Relaxed structures: bilayer SnI2

The layers stand free in vacuum.

One layer alone (6 I and 3 Sn atoms), relaxed in r2SCAN+rVV10:
9
Lattice="4.474 0 0 -2.237 11.6186 0 0 0 25.92" pbc="T T F"
I 2.237 1.444 14.627
I 0 5.317 14.624
I 2.237 9.191 14.625
Sn 0 0.149 16.491
Sn 2.237 4.022 16.49
Sn 0 7.894 16.488
I 0 2.737 18.354
I 2.237 6.609 18.353
I 0 10.479 18.354
